Relaxed structures: Fd-3m LaNi2(111) on Fm-3m Cu(111)

3 cells of LaNi2(111) on 13 of Cu(111), with [11-2] along [3-41]; the film is strained by +2.1% and +2.1% in the plane and −2.3% along its normal. The learned potential PET-MAD placed the film on the substrate, for up to three pairs of terminations. DFT then relaxed up to 6 Å on each side of the interface, with the rest of the substrate held and the rest of the film rigid, and the same atoms of each slab alone.

The interface (78 Cu, 18 La and 36 Ni atoms), relaxed in r2SCAN+rVV10:
132
Lattice="-2.5239 8.7432 0 -6.3098 -6.5574 0 0 0 38.4" pbc="T T F"
Cu -6.309 -3.648 7.298
Cu -3.785 -3.648 7.298
Cu -7.571 -1.462 7.298
Cu -5.047 -1.462 7.298
Cu -2.523 -1.462 7.298
Cu -6.309 0.724 7.298
Cu -3.785 0.724 7.298
Cu -1.261 0.724 7.298
Cu -7.571 2.909 7.298
Cu -5.047 2.909 7.298
Cu -2.523 2.909 7.298
Cu -3.785 5.095 7.298
Cu -2.523 7.281 7.298
Cu -6.31 -5.106 9.326
Cu -5.048 -2.92 9.326
Cu -6.31 -0.734 9.326
Cu -3.786 -0.734 9.326
Cu -1.262 -0.734 9.326
Cu -7.572 1.452 9.326
Cu -5.048 1.452 9.326
Cu -2.524 1.452 9.326
Cu -6.31 3.638 9.326
Cu -3.786 3.638 9.326
Cu -1.262 3.638 9.326
Cu -5.048 5.823 9.326
Cu -2.524 5.823 9.326
Cu -5.043 -4.369 11.358
Cu -6.305 -2.184 11.358
Cu -3.781 -2.184 11.358
Cu -7.567 0.002 11.358
Cu -5.043 0.002 11.358
Cu -2.519 0.002 11.358
Cu -8.829 2.188 11.358
Cu -6.305 2.188 11.358
Cu -3.781 2.188 11.358
Cu -1.257 2.188 11.358
Cu -5.043 4.374 11.358
Cu -2.519 4.374 11.358
Cu -3.781 6.559 11.358
Cu -6.309 -3.632 13.401
Cu -3.78 -3.627 13.427
Cu -2.531 -1.453 13.421
Cu -7.578 -1.442 13.401
Cu -5.058 -1.432 13.404
Cu -6.315 0.743 13.41
Cu -3.786 0.741 13.4
Cu -1.265 0.745 13.401
Cu -7.575 2.934 13.415
Cu -5.068 2.926 13.401
Cu -2.532 2.937 13.393
Cu -3.795 5.127 13.415
Cu -2.513 7.305 13.398
Cu -5.058 -2.843 15.42
Cu -3.802 -0.705 15.449
Cu -1.238 -0.715 15.408
Cu -5.047 1.476 15.435
Cu -2.522 1.52 15.422
Cu -3.847 3.665 15.407
Cu -1.255 3.669 15.42
Cu -2.537 5.895 15.439
Cu -6.329 -5.064 15.462
Cu -6.353 -0.68 15.468
Cu -7.562 1.512 15.474
Cu -6.324 3.69 15.484
Cu -5.055 5.855 15.551
Cu -2.444 0.045 17.333
Cu -2.579 4.39 17.294
Cu -5.067 -4.222 17.433
Cu -6.29 -6.475 17.526
Cu -6.363 -2.098 17.511
Cu -5.078 0.034 17.504
Cu -6.228 2.219 17.508
Cu -3.735 2.18 17.5
Cu -3.811 -2.148 17.592
Cu -7.609 0.112 17.598
Cu -1.249 2.249 17.596
Cu -3.795 6.615 17.627
Cu -5.019 4.387 17.697
Ni -5.345 -2.454 19.651
Ni -4.388 2.763 19.689
Ni -2.888 7.689 19.669
La -3.324 -0.179 19.912
La -7.252 3.376 19.945
La -2.068 4.807 19.907
Ni -6.534 -3.524 21.56
Ni -3.939 -2.78 21.586
Ni -5.876 -0.953 21.552
Ni -0.862 0.498 21.57
Ni -7.746 0.822 21.576
Ni -5.298 1.564 21.575
Ni -2.742 2.325 21.552
Ni -4.644 4.203 21.59
Ni -4.018 6.67 21.583
La -3.364 -0.23 23.093
La -7.135 3.413 23.108
La -2.09 4.874 23.092
Ni -6.306 0.493 23.598
Ni -1.266 1.956 23.583
Ni -5.044 5.603 23.616
La -5.465 -2.414 24.032
La -4.198 2.687 24.036
La -2.944 7.784 24.038
Ni -6.11 -4.962 25.628
Ni -2.947 -1.683 25.632
Ni -7.358 -0.596 25.636
Ni -4.848 0.138 25.628
Ni -2.31 0.861 25.636
Ni -6.733 1.96 25.632
Ni -1.685 3.417 25.632
Ni -6.096 4.504 25.636
Ni -3.587 5.238 25.628
La -5.468 -2.42 27.191
La -4.206 2.68 27.191
La -2.944 7.78 27.191
Ni -3.364 -0.232 27.661
Ni -7.15 3.411 27.661
Ni -2.103 4.869 27.661
La -6.308 0.496 28.099
La -1.26 1.953 28.099
La -5.046 5.596 28.099
Ni -5.036 -3.903 29.698
Ni -6.971 -2.046 29.695
Ni -4.393 -1.3 29.697
Ni -1.923 -0.589 29.695
Ni -3.774 1.197 29.698
Ni -8.179 2.343 29.697
Ni -5.709 3.054 29.695
Ni -3.131 3.8 29.697
Ni -2.512 6.297 29.698
La -6.318 0.504 31.179
La -1.27 1.961 31.179
La -5.056 5.604 31.179

The strained slab of Fd-3m LaNi2(111) alone (18 La and 36 Ni atoms), relaxed in r2SCAN+rVV10:
54
Lattice="-2.5239 8.7432 0 -6.3098 -6.5574 0 0 0 25.6" pbc="T T F"
La -5.182 -5.117 6.921
La -3.109 -0.744 6.909
La -1.854 5.077 7.011
Ni -5.459 -2.427 7.124
Ni -2.959 7.784 7.122
Ni -4.201 2.685 8.083
Ni -4.741 4.644 8.849
Ni -5.611 1.216 8.851
Ni -2.223 2.22 8.852
Ni -6.354 -3.575 8.987
Ni -3.991 -2.59 8.969
Ni -6.054 -1.064 8.963
Ni -0.652 0.51 8.965
Ni -7.88 0.689 8.959
Ni -4.066 6.854 8.99
La -3.414 -0.09 10.258
La -6.989 3.364 10.272
La -2.166 4.804 10.365
Ni -6.364 0.442 10.997
Ni -1.17 1.944 10.998
Ni -5.059 5.68 10.998
La -4.189 2.687 11.357
La -5.433 -2.422 11.471
La -2.953 7.817 11.471
Ni -6.099 -4.958 12.997
Ni -2.935 -1.679 13
Ni -7.346 -0.593 13.004
Ni -4.837 0.142 12.997
Ni -2.299 0.864 13.004
Ni -6.721 1.964 13
Ni -1.673 3.421 13
Ni -6.084 4.508 13.004
Ni -3.575 5.242 12.997
La -5.457 -2.417 14.559
La -4.195 2.683 14.559
La -2.933 7.783 14.559
Ni -3.353 -0.228 15.029
Ni -7.139 3.415 15.029
Ni -2.091 4.872 15.029
La -6.296 0.499 15.467
La -1.248 1.957 15.467
La -5.034 5.6 15.467
Ni -5.024 -3.9 17.066
Ni -6.959 -2.042 17.063
Ni -4.381 -1.296 17.065
Ni -1.911 -0.585 17.063
Ni -3.762 1.201 17.066
Ni -8.167 2.347 17.065
Ni -5.697 3.058 17.063
Ni -3.119 3.804 17.065
Ni -2.5 6.301 17.066
La -6.306 0.508 18.547
La -1.258 1.965 18.547
La -5.044 5.608 18.547

The interface (78 Cu, 18 La and 36 Ni atoms), relaxed in r2SCAN+rVV10:
132
Lattice="-2.5239 8.7432 0 -6.3098 -6.5574 0 0 0 38.4" pbc="T T F"
Cu -6.309 -3.648 7.1
Cu -3.785 -3.648 7.1
Cu -7.571 -1.462 7.1
Cu -5.047 -1.462 7.1
Cu -2.523 -1.462 7.1
Cu -6.309 0.724 7.1
Cu -3.785 0.724 7.1
Cu -1.261 0.724 7.1
Cu -7.571 2.909 7.1
Cu -5.047 2.909 7.1
Cu -2.523 2.909 7.1
Cu -3.785 5.095 7.1
Cu -2.523 7.281 7.1
Cu -6.31 -5.106 9.127
Cu -5.048 -2.92 9.127
Cu -6.31 -0.734 9.127
Cu -3.786 -0.734 9.127
Cu -1.262 -0.734 9.127
Cu -7.572 1.452 9.127
Cu -5.048 1.452 9.127
Cu -2.524 1.452 9.127
Cu -6.31 3.638 9.127
Cu -3.786 3.638 9.127
Cu -1.262 3.638 9.127
Cu -5.048 5.823 9.127
Cu -2.524 5.823 9.127
Cu -5.043 -4.369 11.16
Cu -6.305 -2.184 11.16
Cu -3.781 -2.184 11.16
Cu -7.567 0.002 11.16
Cu -5.043 0.002 11.16
Cu -2.519 0.002 11.16
Cu -8.829 2.188 11.16
Cu -6.305 2.188 11.16
Cu -3.781 2.188 11.16
Cu -1.257 2.188 11.16
Cu -5.043 4.374 11.16
Cu -2.519 4.374 11.16
Cu -3.781 6.559 11.16
Cu -6.309 -3.627 13.2
Cu -3.787 -3.629 13.222
Cu -7.577 -1.441 13.216
Cu -5.053 -1.44 13.21
Cu -2.53 -1.447 13.205
Cu -6.311 0.738 13.211
Cu -3.782 0.748 13.209
Cu -1.265 0.746 13.218
Cu -7.572 2.93 13.213
Cu -5.056 2.935 13.209
Cu -2.528 2.926 13.214
Cu -3.782 5.116 13.209
Cu -2.526 7.307 13.208
Cu -6.323 -5.047 15.244
Cu -3.797 -0.684 15.235
Cu -1.3 -0.706 15.245
Cu -7.566 1.485 15.248
Cu -5.059 1.503 15.233
Cu -3.811 3.672 15.245
Cu -1.261 3.665 15.237
Cu -5.07 -2.876 15.252
Cu -6.339 -0.702 15.269
Cu -2.529 1.494 15.283
Cu -6.33 3.683 15.28
Cu -5.038 5.851 15.252
Cu -2.54 5.901 15.254
Cu -3.763 -2.16 17.215
Cu -0.014 0.041 17.178
Cu -5.049 0.062 17.244
Cu -2.493 4.436 17.173
Cu -6.28 2.228 17.332
Cu -3.781 2.212 17.321
Cu -5.035 -4.31 17.352
Cu -6.304 -2.141 17.363
Cu -7.559 0.05 17.399
Cu -2.508 0.045 17.357
Cu -1.248 2.234 17.38
Cu -5.038 4.414 17.355
Cu -3.779 6.604 17.412
La -4.335 -1.114 19.795
La -8.078 2.456 19.808
La -3.034 3.876 19.804
Ni -5.01 -3.379 21.57
Ni -6.908 -1.529 21.567
Ni -1.871 -0.075 21.566
Ni -6.266 0.977 21.561
Ni -3.743 1.715 21.573
Ni -1.217 2.438 21.557
Ni -5.653 3.566 21.58
Ni -5.01 6.088 21.557
Ni -2.483 6.818 21.563
La -5.655 -5.838 22.999
La -4.391 -0.738 23.002
La -3.124 4.37 22.993
Ni -3.554 -3.658 23.554
Ni -7.342 -0.013 23.554
Ni -2.29 1.445 23.555
La -6.498 -2.918 24.033
La -1.456 -1.463 24.031
La -5.236 2.187 24.034
Ni -4.592 -4.738 25.584
Ni -3.967 -2.182 25.58
Ni -5.869 -0.36 25.577
Ni -3.33 0.362 25.584
Ni -0.821 1.097 25.577
Ni -7.753 1.461 25.58
Ni -2.705 2.918 25.58
Ni -4.607 4.74 25.577
Ni -2.069 5.462 25.584
La -6.487 -2.922 27.156
La -1.439 -1.465 27.156
La -5.225 2.178 27.156
Ni -5.649 -5.832 27.564
Ni -4.387 -0.732 27.564
Ni -3.125 4.369 27.564
La -3.542 -3.651 28.137
La -7.328 -0.008 28.137
La -2.28 1.449 28.137
Ni -6.044 -4.46 29.624
Ni -5.372 -1.757 29.619
Ni -3.007 -1.074 29.62
Ni -0.325 -0.299 29.619
Ni -4.782 0.64 29.624
Ni -6.793 2.569 29.62
Ni -4.111 3.344 29.619
Ni -1.745 4.026 29.62
Ni -3.52 5.74 29.624
Ni -6.488 -2.903 31.312
Ni -1.44 -1.446 31.312
Ni -5.226 2.197 31.312
La -3.54 -3.643 31.385
La -7.325 0 31.385
La -2.278 1.457 31.385

The strained slab of Fd-3m LaNi2(111) alone (18 La and 36 Ni atoms), relaxed in r2SCAN+rVV10:
54
Lattice="-2.5239 8.7432 0 -6.3098 -6.5574 0 0 0 25.6" pbc="T T F"
La -6.096 4.595 6.898
La -2.736 8.298 7.018
La -2.059 3.89 7.079
La -4.537 -0.364 7.782
Ni -2.533 -2.529 8.724
Ni -6.617 1.204 8.73
Ni -3.571 2.079 8.731
Ni -5.036 -3.203 8.786
Ni -6.976 -1.308 8.806
Ni -1.941 0.177 8.802
Ni -1.078 2.51 8.827
Ni -2.631 6.776 8.88
Ni -5.603 3.54 8.97
La -5.702 -5.801 10.373
La -3.132 4.426 10.432
Ni -7.488 0.113 10.872
Ni -2.221 1.645 10.868
Ni -6.059 4.999 10.867
La -2.122 -1.292 11.145
La -5.094 1.652 11.113
La -6.096 -2.478 11.185
Ni -4.618 -4.689 12.888
Ni -3.993 -2.133 12.883
Ni -5.895 -0.311 12.88
Ni -3.356 0.411 12.888
Ni -0.847 1.146 12.88
Ni -7.779 1.51 12.883
Ni -2.731 2.968 12.883
Ni -4.633 4.789 12.88
Ni -2.095 5.511 12.888
La -6.513 -2.873 14.46
La -1.465 -1.416 14.46
La -5.251 2.227 14.46
Ni -5.675 -5.783 14.867
Ni -4.413 -0.682 14.867
Ni -3.151 4.418 14.867
La -3.568 -3.602 15.441
La -7.354 0.041 15.441
La -2.306 1.498 15.441
Ni -6.07 -4.411 16.927
Ni -5.398 -1.708 16.922
Ni -3.033 -1.025 16.923
Ni -0.351 -0.25 16.922
Ni -4.808 0.689 16.927
Ni -6.819 2.618 16.923
Ni -4.136 3.393 16.922
Ni -1.771 4.075 16.923
Ni -3.546 5.789 16.927
Ni -6.514 -2.854 18.615
Ni -1.466 -1.397 18.615
Ni -5.252 2.246 18.615
La -3.566 -3.594 18.689
La -7.352 0.049 18.689
La -2.304 1.507 18.689
